Relaxed surfaces of BiScO3 (C2/c)

Miller indices refer to the conventional cell with roughly a = 9.9 Å, b = 5.8 Å, c = 10.0 Å, beta = 108.3°. A slab's termination, or an adsorbate's site, needn't be the most stable one. Unless it was free, the lattice is the bulk crystal's, which may come from another functional.

A (111) slab (12 Bi, 36 O and 12 Sc atoms), relaxed in r2SCAN:
60
Lattice="5.7422 0 0 0.2174 11.6302 0 0 0 27.3829" pbc="T T F"
O 4.606 2.013 7.521
O 1.926 3.776 7.579
Bi 4.036 4.008 7.692
Bi 1.13 1.447 7.861
O 5.893 11.501 8.925
O 2.584 0.297 9.282
O 5.438 5.392 9.444
Sc 4.31 1.304 9.527
Sc 1.537 4.347 9.541
O 0.57 2.475 9.609
O 3.5 3.337 9.681
O 2.702 6.087 9.715
Sc 4.497 7.279 9.75
Sc 1.568 10.286 9.68
O 0.396 8.478 9.803
O 3.099 8.787 10.116
Bi 1.734 7.421 11.159
Bi 4.634 4.558 11.363
O 4.707 1.366 11.601
O 1.079 4.439 11.642
O 1.405 10.726 11.589
O 4.649 6.809 11.674
Bi 1.152 1.306 11.808
Bi 4.312 10.089 12.039
O 2.909 8.705 13.023
O 5.613 9.054 13.458
O 2.429 2.543 13.601
O 3.421 11.34 13.551
Sc 4.274 1.506 13.691
Sc 1.466 4.409 13.672
Sc 4.383 7.321 13.691
Sc 1.558 10.234 13.711
O 0.377 0.469 13.782
O 5.344 3.303 13.832
O 3.152 5.588 13.925
O 0.115 5.937 14.36
Bi 4.453 4.553 15.344
Bi 1.654 1.706 15.575
O 4.117 7.834 15.709
O 1.945 10.203 15.741
O 3.841 1.646 15.782
O 1.619 3.917 15.794
Bi 4.132 10.085 16.02
Bi 1.29 7.221 16.224
O 5.667 5.856 17.267
O 2.627 6.164 17.58
Sc 4.269 7.363 17.633
Sc 1.456 4.356 17.703
O 0.321 8.555 17.668
O 5.266 11.305 17.702
O 2.236 0.538 17.774
Sc 1.487 10.295 17.842
Sc 4.238 1.709 17.855
O 3.328 9.251 17.939
O 0.222 2.715 18.101
O 2.872 3.141 18.458
Bi 1.676 1.565 19.521
Bi 4.73 10.634 19.691
O 1.097 10.866 19.804
O 3.942 0.999 19.862

A (10-1) slab (12 Bi, 36 O and 12 Sc atoms), relaxed in r2SCAN:
60
Lattice="5.8357 0 0 0 11.6609 0 0 0 27.0685" pbc="T T F"
O 4.877 0.925 7.527
O 1.04 10.723 7.56
Bi 1.175 1.218 7.727
Bi 4.756 10.276 7.879
O 0.007 8.61 8.912
O 3.157 3.259 9.147
O 0.344 2.565 9.303
O 3.171 8.928 9.35
Sc 4.295 1.65 9.367
Sc 1.505 9.954 9.448
O 2.369 0.389 9.511
Sc 1.492 4.227 9.625
Sc 4.384 7.353 9.66
O 5.233 11.245 9.765
O 0.081 5.794 10.001
O 2.941 5.864 10.107
Bi 4.012 4.435 11.379
Bi 1.834 1.328 11.514
O 3.956 1.787 11.471
O 1.828 3.744 11.541
Bi 1.147 6.98 11.486
O 1.043 9.766 11.47
O 4.788 7.789 11.561
Bi 4.718 10.196 11.622
O 2.75 0.004 13.037
O 0.189 5.81 13.009
O 3.107 5.61 13.101
O 5.653 11.424 13.246
Sc 4.376 1.348 13.534
Sc 4.401 7.178 13.534
Sc 1.485 10.11 13.495
Sc 1.485 4.246 13.574
O 5.653 2.932 13.822
O 2.75 2.691 14.032
O 3.107 8.747 13.968
O 0.189 8.546 14.059
Bi 4.718 4.16 15.446
O 4.788 6.567 15.507
O 1.828 10.613 15.527
O 3.956 0.909 15.597
Bi 1.834 1.368 15.554
O 1.043 4.591 15.598
Bi 1.147 7.377 15.582
Bi 4.012 9.921 15.689
O 2.941 8.492 16.961
O 0.081 8.563 17.067
O 5.233 3.112 17.304
Sc 4.384 7.004 17.408
Sc 1.492 10.13 17.444
O 2.369 2.307 17.558
Sc 1.505 4.403 17.621
Sc 4.295 1.045 17.701
O 3.171 5.428 17.719
O 0.344 0.131 17.766
O 3.157 11.098 17.922
O 0.007 5.747 18.157
Bi 4.756 4.08 19.19
Bi 1.175 1.478 19.342
O 4.877 1.771 19.541
O 1.04 3.634 19.508
